Relaxed point defects in MgZn4Se5 (I-4)

Each is one defect in a periodic cell, named by the atoms that it adds and removes. Nearby atoms may have rearranged, and its site needn't be the most stable one. Unless it was free, the lattice is the bulk crystal's, which may come from another functional.

Se in place of one Mg atom (Mg4Se26Zn20, charge -1, atomic moments summing to 0.6 μB), relaxed in r2SCAN:
50
Lattice="0 9.0432 -5.7261 9.0432 0 -5.7261 -4.5216 -4.5216 -8.5892" pbc="T T T"
Zn 3.621 1.827 -17.161
Se 5.476 2.655 -15.771
Se 1.82 1.013 -15.666
Se -0.036 4.57 -15.711
Zn 0.853 2.797 -14.299
Mg 4.527 4.516 -14.308
Zn 2.651 -0.78 -14.202
Se 0.917 -1.871 -12.877
Se -0.911 1.835 -12.89
Se 4.512 -0.009 -12.843
Se 2.653 3.592 -12.833
Se -2.722 5.399 -12.81
Se 6.393 5.46 -12.83
Zn 5.461 -1.875 -11.465
Zn 3.591 1.796 -11.46
Zn 7.259 3.63 -11.455
Zn -1.797 3.667 -11.466
Zn 1.8 -3.674 -11.427
Mg -0.016 -0.019 -11.389
Zn 1.803 5.427 -11.436
Zn 5.527 7.277 -11.395
Se 3.584 -2.671 -10.052
Se 5.417 2.682 -10.124
Se 3.636 6.36 -10.101
Se 0.024 4.466 -10.039
Se -1.88 -0.957 -9.918
Se 1.867 0.92 -9.934
Se 7.238 8.123 -9.927
Zn 2.748 -0.925 -8.556
Zn -2.761 0.894 -8.573
Zn 6.248 0.867 -8.642
Zn 0.914 2.73 -8.561
Mg 4.534 4.516 -8.579
Zn -0.889 6.253 -8.617
Zn 2.791 8.099 -8.586
Zn -0.985 -2.762 -8.453
Se 7.864 2.256 -7.418
Se 1.074 6.907 -7.339
Se 0.94 -1.857 -7.182
Se -0.931 1.843 -7.195
Se 4.535 -0.026 -7.13
Se 2.709 3.519 -7.083
Mg 0.007 -0.009 -5.696
Zn 3.631 1.737 -5.685
Zn 1.867 5.352 -5.674
Se 0.005 4.561 -4.314
Se -1.861 -0.963 -4.25
Se 1.852 0.927 -4.183
Zn 0.905 2.795 -2.866
Se -0.337 -0.008 -1.03

Se in place of one Zn atom (Mg5Se26Zn19, charge +1, atomic moments summing to 0.7 μB), loosely relaxed in r2SCAN:
50
Lattice="0 9.0432 -5.7261 9.0432 0 -5.7261 -4.5216 -4.5216 -8.5892" pbc="T T T"
Zn 3.616 1.773 -17.173
Se 0.083 4.348 -15.876
Se 5.436 2.686 -15.806
Se 1.86 0.926 -15.691
Zn 2.734 -0.897 -14.311
Mg 4.507 4.53 -14.313
Zn 0.932 2.654 -14.238
Se 0.934 -1.861 -12.929
Se 4.498 -0.006 -12.855
Se -0.958 1.876 -12.944
Se 2.674 3.563 -12.81
Se -2.708 5.456 -12.764
Se 6.361 5.456 -12.832
Zn 1.859 -3.629 -11.528
Mg 0.02 0.033 -11.487
Zn 7.232 3.626 -11.463
Zn 5.427 7.254 -11.462
Zn 5.417 -1.776 -11.411
Zn 3.618 1.771 -11.413
Zn -1.785 3.628 -11.436
Zn 1.814 5.314 -11.361
Se 3.567 -2.666 -10.069
Se -1.995 -0.76 -10.084
Se 5.458 2.663 -10.068
Se 3.604 6.359 -10.075
Se -0.014 4.505 -9.991
Se 7.211 8.075 -9.995
Se 1.836 0.938 -9.941
Se -0.526 -2.541 -8.915
Zn 2.651 8.096 -8.654
Zn 2.798 -0.866 -8.613
Zn 6.305 0.908 -8.592
Zn 0.889 2.733 -8.554
Mg 4.517 4.501 -8.571
Zn -0.91 6.295 -8.566
Zn -2.816 0.992 -8.521
Se -0.955 1.849 -7.204
Se 8.089 1.849 -7.196
Se 0.935 7.176 -7.211
Se 1.088 -1.821 -7.074
Se 4.533 0.01 -7.147
Se 2.657 3.576 -7.091
Mg -0.061 0.035 -5.676
Zn 3.621 1.791 -5.725
Zn 1.784 5.414 -5.737
Mg 0.02 9.042 -5.738
Se -0.022 4.527 -4.315
Se -1.869 -0.95 -4.205
Se 1.854 0.94 -4.243
Zn 0.793 2.701 -2.918

Mg in place of one Se atom (Mg6Se24Zn20, charge +2), relaxed in r2SCAN:
50
Lattice="0 9.0432 -5.7261 9.0432 0 -5.7261 -4.5216 -4.5216 -8.5892" pbc="T T T"
Zn 3.561 1.768 -17.233
Se 5.376 2.628 -15.787
Se -0.006 4.437 -15.829
Se 1.824 0.922 -15.746
Zn 2.677 -0.938 -14.42
Zn 0.92 2.703 -14.34
Mg 4.512 4.521 -14.3
Se 0.924 -1.883 -12.992
Se -0.958 1.816 -13.012
Se 4.441 -0.01 -12.946
Se 2.654 3.546 -12.843
Se 6.348 5.467 -12.82
Mg -1.47 6.035 -11.9
Zn 1.756 -3.658 -11.548
Mg -0.02 -0.047 -11.52
Zn 7.228 3.626 -11.465
Zn 1.864 5.384 -11.481
Zn 5.159 -1.663 -11.387
Zn 3.615 1.773 -11.437
Zn 5.457 7.288 -11.442
Zn -1.762 3.257 -11.312
Se 3.485 -2.703 -10.055
Se 5.469 2.617 -10.077
Se -0.062 4.568 -10.063
Se 3.591 6.38 -10.108
Se -1.92 -0.923 -10.022
Se 1.803 0.933 -10.005
Se 7.277 8.139 -10.015
Zn -0.811 -2.714 -8.915
Zn 2.679 8.112 -8.652
Zn 2.731 -0.85 -8.639
Zn -2.768 0.88 -8.581
Zn 0.889 2.678 -8.572
Mg 4.495 4.499 -8.636
Zn 6.292 0.924 -8.523
Zn -0.918 6.353 -8.47
Mg -4.265 -4.384 -8.402
Se -0.984 1.876 -7.256
Se 0.829 -1.9 -7.212
Se 4.487 -0.021 -7.176
Se 8.158 1.788 -7.191
Se 2.623 3.587 -7.152
Se 0.938 7.258 -7.163
Mg -0.005 0.091 -5.752
Zn 3.599 1.801 -5.769
Zn 1.71 5.395 -5.777
Se -1.889 -1.003 -4.32
Se 1.858 0.936 -4.278
Se -0.038 4.505 -4.316
Zn 0.844 2.705 -2.924

Mg in place of one Se atom (Mg6Se24Zn20, charge +4), loosely relaxed in r2SCAN:
50
Lattice="0 9.0432 -5.7261 9.0432 0 -5.7261 -4.5216 -4.5216 -8.5892" pbc="T T T"
Zn 3.688 1.735 -17.238
Se 5.463 2.727 -15.866
Se 1.936 0.996 -15.671
Se -0.004 4.517 -15.724
Zn 2.252 -1.167 -14.827
Zn 0.838 2.724 -14.301
Mg 4.606 4.427 -14.205
Se -0.965 1.838 -12.981
Se 0.969 -1.897 -12.893
Se 2.605 3.658 -12.869
Se -2.629 5.422 -12.937
Se 6.411 5.517 -12.854
Mg 2.784 -0.867 -11.53
Mg -0.237 -0.013 -11.496
Zn -1.755 3.613 -11.536
Zn 7.249 3.7 -11.497
Zn 1.774 -3.856 -11.437
Zn 1.792 5.505 -11.432
Zn 5.43 7.253 -11.441
Zn 5.832 -2.325 -11.099
Zn 3.399 2.404 -11.059
Se 3.638 -2.679 -10.074
Se 5.504 2.69 -10.07
Se -0.012 4.546 -10.08
Se 3.602 6.413 -10.099
Se 1.834 0.875 -10.012
Se 7.217 8.041 -9.981
Se -1.947 -0.971 -9.914
Zn -2.288 1.161 -8.954
Zn -0.823 -2.709 -8.589
Zn 6.282 0.875 -8.619
Mg 4.597 4.634 -8.619
Zn -0.815 6.312 -8.561
Zn 2.769 8.149 -8.607
Zn 0.846 2.979 -8.478
Zn 2.784 -0.892 -8.414
Se 8.132 1.772 -7.275
Se 0.947 -1.827 -7.21
Se -0.894 1.899 -7.198
Se 2.745 3.619 -7.157
Se 1 7.185 -7.238
Se 4.57 0.03 -7.133
Zn 3.424 1.725 -5.851
Zn 1.776 5.418 -5.777
Mg -0.011 8.966 -5.755
Mg 0.054 0.028 -5.734
Se 0.013 4.505 -4.347
Se -1.775 -0.909 -4.22
Se 1.875 0.961 -4.212
Zn 0.866 2.767 -2.915

Mg in place of one Se atom (Mg6Se24Zn20, charge -2), loosely relaxed in r2SCAN:
50
Lattice="0 9.0432 -5.7261 9.0432 0 -5.7261 -4.5216 -4.5216 -8.5892" pbc="T T T"
Zn 3.667 1.917 -17.146
Se 1.798 1.013 -15.812
Se 5.463 2.651 -15.736
Se -0.022 4.535 -15.728
Mg 4.552 4.614 -14.464
Zn 2.982 -0.731 -14.436
Zn 0.958 2.74 -14.303
Zn 5.22 -0.088 -13.468
Se -0.849 1.78 -12.887
Se 2.701 3.733 -12.915
Se 0.859 -1.777 -12.827
Se -2.603 5.263 -12.83
Se 6.39 5.45 -12.832
Zn 4.601 2.02 -12.484
Mg 3.301 -0.445 -11.839
Zn 5.77 -1.655 -11.736
Zn 1.728 -3.605 -11.459
Zn 1.752 5.465 -11.493
Zn 5.411 7.256 -11.487
Zn -1.807 3.492 -11.393
Zn 7.373 3.585 -11.45
Mg -0.233 -0.049 -11.193
Se 3.574 -2.547 -10.167
Se 1.875 0.881 -10.056
Se 5.499 2.694 -10.116
Se 3.552 6.415 -10.107
Se 0.038 4.481 -10.021
Se 7.153 8.158 -10.009
Se -2.167 -0.877 -9.683
Zn 6.271 0.857 -8.704
Mg 4.525 4.527 -8.681
Zn -0.995 -2.73 -8.597
Zn 2.635 -0.891 -8.558
Zn 2.732 8.161 -8.582
Zn 0.919 2.712 -8.527
Zn -0.809 6.244 -8.524
Se 8.009 1.788 -7.293
Se -0.93 1.869 -7.256
Se 0.85 -1.814 -7.2
Se 4.485 0.006 -7.175
Se 2.729 3.581 -7.114
Se 1 7.166 -7.146
Mg 9.035 0.042 -5.747
Mg -0.05 0.091 -5.725
Zn 3.63 1.79 -5.686
Zn 1.87 5.399 -5.677
Se 0.035 4.579 -4.265
Se -1.742 -1.025 -4.163
Se 1.845 0.965 -4.215
Zn 0.854 2.744 -2.802

Mg in place of one Se atom (Mg6Se24Zn20, charge -4), relaxed in r2SCAN:
50
Lattice="0 9.0432 -5.7261 9.0432 0 -5.7261 -4.5216 -4.5216 -8.5892" pbc="T T T"
Zn 3.564 1.845 -17.177
Se 5.48 2.726 -15.918
Se -0.049 4.531 -15.82
Se 1.875 0.974 -15.705
Zn 5.551 0.474 -14.66
Zn 0.938 2.772 -14.423
Mg 4.497 4.403 -14.28
Zn 3.699 -0.434 -13.444
Se 1.106 -1.873 -13.086
Se -0.839 1.817 -12.953
Se -2.63 5.386 -12.906
Se 2.55 3.687 -12.808
Se 6.365 5.424 -12.813
Mg 5.646 0.791 -12.022
Zn 3.112 1.356 -11.934
Zn 4.989 -1.74 -11.849
Mg 0.13 -0.124 -11.566
Zn 1.748 -3.574 -11.507
Zn -1.753 3.607 -11.533
Zn 1.684 5.482 -11.457
Zn 5.396 7.266 -11.498
Zn 7.289 3.644 -11.339
Se -1.797 -1 -10.153
Se 3.558 6.362 -10.103
Se 3.524 -2.798 -9.998
Se 5.475 2.68 -10.021
Se -0.03 4.51 -9.984
Se 7.169 8.119 -10.041
Se 1.719 0.94 -9.866
Zn -0.959 -2.718 -8.656
Zn 2.711 -0.935 -8.647
Zn 6.436 0.85 -8.615
Mg 4.581 4.563 -8.558
Zn -0.895 6.341 -8.559
Zn 2.695 8.119 -8.619
Zn 0.856 2.742 -8.479
Se 0.865 -1.817 -7.236
Se 4.506 -0.023 -7.221
Se 8.091 1.866 -7.23
Se 0.966 7.137 -7.16
Se -1.013 1.882 -7.132
Se 2.705 3.58 -7.08
Mg -0.092 -0.021 -5.715
Zn 3.708 1.77 -5.663
Zn 1.844 5.389 -5.666
Se -1.914 -1.053 -4.284
Se 1.832 0.858 -4.318
Se 0.045 4.532 -4.245
Zn 0.87 2.595 -2.862
Mg -0.009 0.056 -0.068

Mg in place of one Se atom (Mg6Se24Zn20, charge +3, atomic moments summing to 0.3 μB), relaxed in r2SCAN:
50
Lattice="0 9.0432 -5.7261 9.0432 0 -5.7261 -4.5216 -4.5216 -8.5892" pbc="T T T"
Zn 3.662 1.746 -17.226
Se 5.457 2.712 -15.848
Se 1.896 0.986 -15.697
Se -0.013 4.511 -15.734
Zn 2.431 -1.059 -14.652
Zn 0.849 2.722 -14.307
Mg 4.576 4.475 -14.25
Se -0.958 1.841 -12.963
Se 0.953 -1.878 -12.881
Se 2.622 3.63 -12.865
Se -2.645 5.43 -12.907
Se 6.398 5.504 -12.85
Mg 3.054 -0.716 -11.743
Zn 1.756 -3.789 -11.457
Mg -0.176 -0.011 -11.47
Zn -1.757 3.623 -11.509
Zn 7.25 3.689 -11.491
Zn 1.799 5.477 -11.436
Zn 5.428 7.259 -11.44
Zn 5.699 -2.175 -11.192
Zn 3.483 2.201 -11.197
Se 3.573 -2.663 -10.078
Se 5.504 2.673 -10.076
Se 0.002 4.525 -10.058
Se 3.598 6.402 -10.09
Se 1.82 0.879 -9.992
Se 7.21 8.063 -9.976
Se -1.933 -0.978 -9.924
Zn -2.347 1.116 -8.898
Zn -0.837 -2.732 -8.583
Zn 6.277 0.885 -8.594
Mg 4.558 4.579 -8.615
Zn -0.832 6.297 -8.571
Zn 2.745 8.143 -8.602
Zn 2.752 -0.888 -8.46
Zn 0.882 2.87 -8.52
Se 8.12 1.804 -7.255
Se 0.938 -1.84 -7.202
Se -0.904 1.883 -7.191
Se 0.976 7.18 -7.226
Se 4.54 0.022 -7.133
Se 2.72 3.595 -7.132
Zn 3.506 1.754 -5.775
Zn 1.785 5.415 -5.767
Mg -0.014 8.99 -5.753
Mg 0.03 0.009 -5.722
Se 0.005 4.516 -4.338
Se -1.811 -0.923 -4.211
Se 1.861 0.955 -4.215
Zn 0.861 2.764 -2.911

Mg in place of one Se atom (Mg6Se24Zn20, charge +1, atomic moments summing to 0.5 μB), relaxed in r2SCAN:
50
Lattice="0 9.0432 -5.7261 9.0432 0 -5.7261 -4.5216 -4.5216 -8.5892" pbc="T T T"
Zn 3.587 1.795 -17.26
Se 0.014 4.42 -15.884
Se 1.844 0.934 -15.768
Se 5.399 2.623 -15.767
Zn 2.721 -0.917 -14.431
Zn 0.931 2.727 -14.373
Mg 4.502 4.553 -14.315
Se 0.948 -1.88 -13.015
Se -0.924 1.79 -13.007
Se 4.436 -0.026 -12.9
Se 2.652 3.561 -12.843
Se 6.362 5.476 -12.828
Mg -1.537 6.044 -11.905
Zn 5.081 -2.017 -11.613
Zn 1.775 -3.665 -11.55
Mg -0.002 -0.096 -11.497
Zn 7.225 3.624 -11.472
Zn 1.847 5.456 -11.545
Zn 5.491 7.323 -11.453
Zn 3.612 1.774 -11.439
Zn -1.639 3.11 -11.189
Se 5.464 2.632 -10.074
Se -0.07 4.616 -10.073
Se 3.597 6.392 -10.139
Se 7.349 8.177 -10.053
Se 3.412 -2.674 -10
Se -1.88 -0.966 -9.996
Se 1.797 0.955 -9.997
Zn -1.13 -2.987 -8.793
Zn 2.68 8.106 -8.655
Zn 2.674 -0.835 -8.584
Zn -2.786 0.811 -8.571
Zn 6.33 0.911 -8.555
Zn 0.879 2.693 -8.568
Mg 4.494 4.521 -8.648
Zn -0.923 6.46 -8.463
Mg -4.064 -4.173 -8.27
Se -0.99 1.865 -7.256
Se 0.764 -1.889 -7.241
Se 4.496 0.006 -7.186
Se 8.182 1.796 -7.19
Se 2.62 3.613 -7.155
Se 0.932 7.336 -7.128
Zn 3.602 1.808 -5.766
Zn 1.704 5.447 -5.799
Mg -0.027 0.062 -5.722
Se -1.939 -1 -4.335
Se 1.853 0.95 -4.28
Se -0.025 4.513 -4.334
Zn 0.876 2.74 -2.897

Mg in place of one Se atom (Mg6Se24Zn20, charge -1, atomic moments summing to 0.5 μB), relaxed in r2SCAN:
50
Lattice="0 9.0432 -5.7261 9.0432 0 -5.7261 -4.5216 -4.5216 -8.5892" pbc="T T T"
Zn 3.682 1.904 -17.167
Se 1.777 1.011 -15.853
Se 5.45 2.606 -15.694
Se -0.02 4.562 -15.75
Mg 4.606 4.633 -14.482
Zn 2.873 -0.644 -14.437
Zn 0.89 2.737 -14.347
Zn 5.352 -0.111 -13.429
Se 2.662 3.777 -13.013
Se -0.861 1.776 -12.887
Se 0.945 -1.738 -12.837
Se -2.584 5.243 -12.796
Se 6.405 5.454 -12.829
Zn 4.266 1.98 -12.584
Mg 3.315 -0.487 -11.764
Zn 5.803 -1.704 -11.695
Zn 1.766 -3.614 -11.461
Zn 7.355 3.574 -11.458
Zn 1.762 5.453 -11.456
Zn 5.429 7.26 -11.484
Zn -1.799 3.459 -11.346
Mg -0.208 -0.032 -11.193
Se 3.602 -2.53 -10.154
Se 5.432 2.603 -10.244
Se 3.574 6.403 -10.105
Se 1.884 0.886 -10.03
Se 0.04 4.47 -10.008
Se 7.179 8.16 -10.01
Se -2.14 -0.894 -9.691
Zn 6.28 0.901 -8.691
Mg 4.51 4.448 -8.739
Mg -4.511 -4.461 -8.61
Zn -0.974 -2.734 -8.566
Zn 2.737 8.156 -8.586
Zn 2.659 -0.872 -8.511
Zn 0.873 2.688 -8.513
Zn -0.807 6.249 -8.528
Se 0.876 -1.827 -7.176
Se 4.514 0.036 -7.153
Se -0.982 1.824 -7.246
Se 8.013 1.881 -7.233
Se 0.996 7.186 -7.155
Se 2.701 3.587 -7.129
Mg -0.01 0.094 -5.708
Zn 3.652 1.839 -5.701
Zn 1.851 5.413 -5.685
Se 0.028 4.561 -4.272
Se 1.89 0.985 -4.214
Se -1.731 -0.99 -4.146
Zn 0.867 2.746 -2.808

Mg in place of one Se atom (Mg6Se24Zn20, charge -3, atomic moments summing to 0.5 μB), loosely relaxed in r2SCAN:
50
Lattice="0 9.0432 -5.7261 9.0432 0 -5.7261 -4.5216 -4.5216 -8.5892" pbc="T T T"
Zn 3.669 1.914 -17.145
Se 1.805 1.029 -15.801
Se 5.482 2.637 -15.758
Se -0.011 4.517 -15.765
Zn 3.147 -0.662 -14.466
Mg 4.538 4.544 -14.421
Zn 0.959 2.748 -14.306
Zn 5.239 0.142 -13.507
Se 0.956 -1.813 -12.947
Se -0.845 1.786 -12.911
Se 2.652 3.758 -12.877
Se -2.586 5.288 -12.868
Se 6.375 5.436 -12.811
Zn 4.371 1.972 -12.192
Zn 5.807 -1.541 -11.88
Mg 3.344 -0.458 -11.809
Zn 1.746 -3.597 -11.479
Zn 1.699 5.471 -11.458
Zn 5.405 7.255 -11.486
Zn -1.815 3.509 -11.415
Zn 7.352 3.599 -11.398
Mg -0.124 -0.106 -11.324
Se 3.556 -2.607 -10.123
Se 3.541 6.408 -10.104
Se 1.826 0.889 -9.987
Se 5.503 2.754 -10.022
Se 0.005 4.471 -9.991
Se 7.168 8.146 -10.027
Se -2.008 -0.909 -9.839
Zn -0.962 -2.728 -8.653
Zn 6.293 0.863 -8.69
Mg -4.511 -4.477 -8.619
Zn 2.625 -0.915 -8.561
Mg 4.486 4.56 -8.61
Zn 2.719 8.156 -8.592
Zn 0.845 2.648 -8.499
Zn -0.84 6.242 -8.515
Se 8.054 1.782 -7.301
Se 0.836 -1.814 -7.183
Se 4.491 -0.007 -7.189
Se -1.023 1.871 -7.215
Se 0.992 7.152 -7.152
Se 2.685 3.561 -7.098
Mg -0.095 0.084 -5.731
Zn 3.637 1.774 -5.686
Zn 1.865 5.392 -5.674
Se 1.833 0.929 -4.252
Se 0.045 4.574 -4.251
Se -1.771 -1.037 -4.169
Zn 0.909 2.716 -2.814

Zn in place of one Se atom (Mg5Se24Zn21, charge +2), relaxed in r2SCAN:
50
Lattice="0 9.0432 -5.7261 9.0432 0 -5.7261 -4.5216 -4.5216 -8.5892" pbc="T T T"
Zn 3.655 1.747 -17.221
Se 5.447 2.704 -15.825
Se 1.889 0.972 -15.684
Se 0.004 4.51 -15.743
Zn 2.386 -1.074 -14.571
Zn 0.842 2.729 -14.292
Mg 4.527 4.545 -14.301
Se 0.917 -1.899 -12.894
Zn 4.53 -0.009 -12.92
Se -0.959 1.843 -12.934
Se 2.65 3.591 -12.86
Se -2.65 5.453 -12.88
Se 6.382 5.495 -12.853
Mg -0.026 -0.004 -11.473
Zn -1.754 3.628 -11.476
Zn 7.243 3.685 -11.49
Mg 9.022 8.997 -11.452
Zn 1.795 -3.691 -11.45
Zn 1.799 5.444 -11.443
Zn 5.424 7.262 -11.441
Zn 5.585 -2.11 -11.208
Zn 3.456 2.112 -11.186
Se 3.563 -2.645 -10.086
Se 5.495 2.653 -10.078
Se 3.596 6.383 -10.077
Se -1.877 -0.971 -9.957
Se 0.008 4.518 -10.035
Se 7.192 8.073 -9.954
Se 1.819 0.918 -9.949
Zn -2.39 1.08 -8.856
Zn -0.829 -2.742 -8.58
Zn 2.764 -0.881 -8.562
Zn 6.28 0.87 -8.572
Zn 0.912 2.773 -8.569
Mg 4.535 4.546 -8.594
Zn -0.849 6.291 -8.573
Zn 2.745 8.146 -8.594
Se 0.97 -1.856 -7.215
Se 8.123 1.827 -7.226
Se -0.914 1.874 -7.176
Se 0.962 7.186 -7.215
Se 4.518 0.01 -7.135
Se 2.691 3.582 -7.114
Zn 1.794 5.415 -5.757
Mg 0.036 -0.017 -5.735
Zn 3.579 1.781 -5.714
Se 0.004 4.507 -4.329
Se -1.827 -0.928 -4.229
Se 1.85 0.937 -4.224
Zn 0.884 2.745 -2.902

Zn in place of one Se atom (Mg5Se24Zn21, charge +4), loosely relaxed in r2SCAN:
50
Lattice="0 9.0432 -5.7261 9.0432 0 -5.7261 -4.5216 -4.5216 -8.5892" pbc="T T T"
Zn 3.691 1.724 -17.241
Se 5.466 2.724 -15.874
Se 1.928 0.993 -15.695
Se 0.005 4.529 -15.73
Zn 2.346 -1.108 -14.75
Zn 0.86 2.725 -14.324
Mg 4.615 4.382 -14.175
Se -0.973 1.881 -13.01
Se 0.992 -1.901 -12.902
Se 2.61 3.624 -12.854
Se -2.614 5.451 -12.94
Se 6.418 5.521 -12.862
Mg -0.233 0.028 -11.555
Zn 1.79 -3.912 -11.458
Zn -1.763 3.637 -11.533
Zn 7.24 3.696 -11.498
Zn 1.812 5.492 -11.444
Zn 5.444 7.254 -11.438
Zn 5.786 -2.238 -11.166
Zn 2.443 -1.053 -11.239
Zn 3.428 2.293 -11.103
Se 3.665 -2.706 -10.071
Se 5.506 2.676 -10.077
Se -0.009 4.558 -10.082
Se 3.613 6.412 -10.105
Se -1.914 -0.954 -9.953
Se 1.827 0.868 -9.99
Se 7.259 8.03 -10.012
Zn -2.295 1.153 -8.955
Zn -0.816 -2.686 -8.605
Zn 6.324 0.894 -8.623
Mg 4.594 4.611 -8.632
Zn -0.824 6.342 -8.584
Zn 2.782 8.145 -8.61
Zn 2.83 -0.9 -8.383
Zn 0.787 3.044 -8.41
Se 8.149 1.811 -7.272
Se 0.994 7.204 -7.255
Se 0.967 -1.831 -7.219
Se -0.914 1.879 -7.183
Se 4.605 0.051 -7.122
Se 2.737 3.628 -7.148
Zn 3.376 1.705 -5.873
Zn 1.761 5.45 -5.785
Mg 0.017 9.005 -5.773
Mg 0.055 0.008 -5.733
Se 0.014 4.503 -4.362
Se -1.788 -0.901 -4.239
Se 1.869 0.952 -4.21
Zn 0.881 2.777 -2.926

Zn in place of one Se atom (Mg5Se24Zn21, charge -2), relaxed in r2SCAN:
50
Lattice="0 9.0432 -5.7261 9.0432 0 -5.7261 -4.5216 -4.5216 -8.5892" pbc="T T T"
Zn 3.621 1.807 -17.019
Se 0.028 4.451 -15.749
Se 1.863 0.873 -15.587
Se 5.459 2.542 -15.593
Mg 4.486 4.61 -14.442
Zn 0.926 2.688 -14.256
Zn 2.765 -1.231 -14.159
Se 0.76 -1.981 -12.916
Se -0.928 1.8 -12.883
Se 2.603 3.82 -12.874
Se -2.606 5.25 -12.888
Zn 4.099 0.093 -12.831
Se 6.331 5.461 -12.815
Zn 5.723 -1.583 -12.129
Zn 3.705 1.995 -11.609
Zn 1.681 5.546 -11.475
Mg 9.001 9 -11.455
Zn 1.811 -3.604 -11.432
Mg 0.035 -0.051 -11.407
Zn 7.218 3.665 -11.36
Zn 5.388 7.264 -11.439
Zn -1.868 3.478 -11.323
Se 3.679 -2.542 -10.277
Se 3.533 6.399 -10.064
Se 1.857 1.033 -9.983
Se 5.429 2.778 -9.975
Se -0.041 4.537 -10.009
Se -1.872 -0.963 -9.939
Se 7.17 8.066 -9.931
Zn 2.718 -0.903 -8.728
Zn 6.224 0.842 -8.703
Zn -0.908 -2.806 -8.644
Zn 0.904 2.749 -8.575
Zn -0.954 6.321 -8.576
Zn 2.716 8.149 -8.557
Mg 4.52 4.615 -8.5
Zn -2.638 0.395 -7.886
Se 0.88 -1.755 -7.27
Se 8.03 1.7 -7.307
Se 4.457 -0.032 -7.187
Se 0.924 7.136 -7.192
Se -0.885 1.956 -7.113
Se 2.655 3.59 -7.07
Mg -0.078 0.02 -5.685
Zn 3.506 1.71 -5.723
Zn 1.782 5.4 -5.668
Se -1.931 -1.016 -4.298
Se 1.773 0.907 -4.193
Se -0.018 4.558 -4.22
Zn 0.854 2.738 -2.8

Zn in place of one Se atom (Mg5Se24Zn21, charge -4), relaxed in r2SCAN:
50
Lattice="0 9.0432 -5.7261 9.0432 0 -5.7261 -4.5216 -4.5216 -8.5892" pbc="T T T"
Zn 3.63 1.875 -17.215
Se 5.495 2.705 -15.889
Se 1.861 1.059 -15.756
Se 0.001 4.549 -15.81
Zn 3.324 -0.639 -14.376
Zn 0.941 2.801 -14.334
Mg 4.506 4.38 -14.244
Se 1.153 -1.853 -13.087
Se -0.829 1.788 -12.934
Se -2.553 5.335 -12.894
Se 6.356 5.425 -12.779
Se 2.561 3.718 -12.749
Zn 4.584 0.042 -12.548
Zn 5.398 -1.832 -11.584
Zn 1.83 -3.548 -11.485
Mg 0.239 -0.083 -11.53
Zn 3.536 1.756 -11.518
Zn -1.706 3.569 -11.478
Zn 1.668 5.546 -11.455
Zn 5.404 7.268 -11.477
Zn 7.211 3.57 -11.369
Se -1.745 -0.967 -10.169
Se 3.551 6.399 -10.087
Se 3.589 -2.799 -9.961
Se 0.001 4.518 -9.957
Se 7.198 8.149 -10.05
Se 5.412 2.751 -9.945
Se 1.788 1.012 -9.823
Zn -0.926 -2.692 -8.667
Zn -3.239 0.564 -8.729
Zn 6.325 0.856 -8.681
Mg -4.488 -4.444 -8.625
Zn 2.728 -0.913 -8.648
Zn 2.708 8.164 -8.605
Mg 4.514 4.6 -8.524
Zn -0.873 6.281 -8.491
Zn 0.786 2.714 -8.374
Se 8.125 1.81 -7.33
Se 0.86 -1.759 -7.235
Se 4.518 -0.012 -7.191
Se -1.152 1.86 -7.218
Se 0.988 7.163 -7.138
Se 2.698 3.584 -7.04
Mg -0.208 0.035 -5.756
Zn 1.836 5.393 -5.66
Zn 3.715 1.789 -5.639
Se 1.802 0.866 -4.343
Se 0.005 4.523 -4.274
Se -1.838 -1.085 -4.167
Zn 0.946 2.655 -2.904

Zn in place of one Se atom (Mg5Se24Zn21, charge +1, atomic moments summing to 0.5 μB), relaxed in r2SCAN:
50
Lattice="0 9.0432 -5.7261 9.0432 0 -5.7261 -4.5216 -4.5216 -8.5892" pbc="T T T"
Zn 3.653 1.764 -17.162
Se 5.497 2.698 -15.822
Se -0.015 4.502 -15.742
Se 1.917 0.91 -15.644
Zn 2.586 -1.044 -14.265
Zn 0.881 2.706 -14.336
Mg 4.552 4.532 -14.331
Zn 4.536 -0.013 -13.118
Se -0.932 1.848 -12.956
Se 0.816 -1.924 -12.893
Se 2.664 3.604 -12.88
Se -2.665 5.456 -12.894
Se 6.387 5.477 -12.837
Zn 1.744 -3.68 -11.481
Mg -0.04 -0.001 -11.457
Zn -1.756 3.622 -11.497
Zn 7.315 3.664 -11.483
Zn 1.797 5.448 -11.46
Mg 9.004 9.015 -11.476
Zn 5.429 7.263 -11.439
Zn 5.512 -2.081 -11.267
Zn 3.515 2.091 -11.253
Se 3.531 -2.666 -10.094
Se 5.519 2.662 -10.097
Se 0.007 4.533 -10.058
Se 3.603 6.364 -10.077
Se 1.858 0.931 -9.988
Se -1.883 -0.912 -9.935
Se 7.196 8.071 -9.948
Zn -0.872 -2.711 -8.625
Zn 2.746 -0.885 -8.581
Zn 6.286 0.882 -8.578
Zn -2.592 1.031 -8.575
Zn 0.965 2.797 -8.611
Mg 4.587 4.539 -8.577
Zn -0.877 6.292 -8.586
Zn 2.734 8.133 -8.603
Se 0.948 -1.853 -7.228
Se 4.508 -0.004 -7.153
Se 8.086 1.842 -7.221
Se -0.818 1.919 -7.204
Se 0.943 7.179 -7.222
Se 2.718 3.593 -7.118
Zn 1.8 5.418 -5.753
Mg 0.001 -0.004 -5.747
Zn 3.536 1.75 -5.723
Se -1.869 -0.939 -4.256
Se 0.028 4.527 -4.293
Se 1.811 0.919 -4.214
Zn 0.898 2.741 -2.849
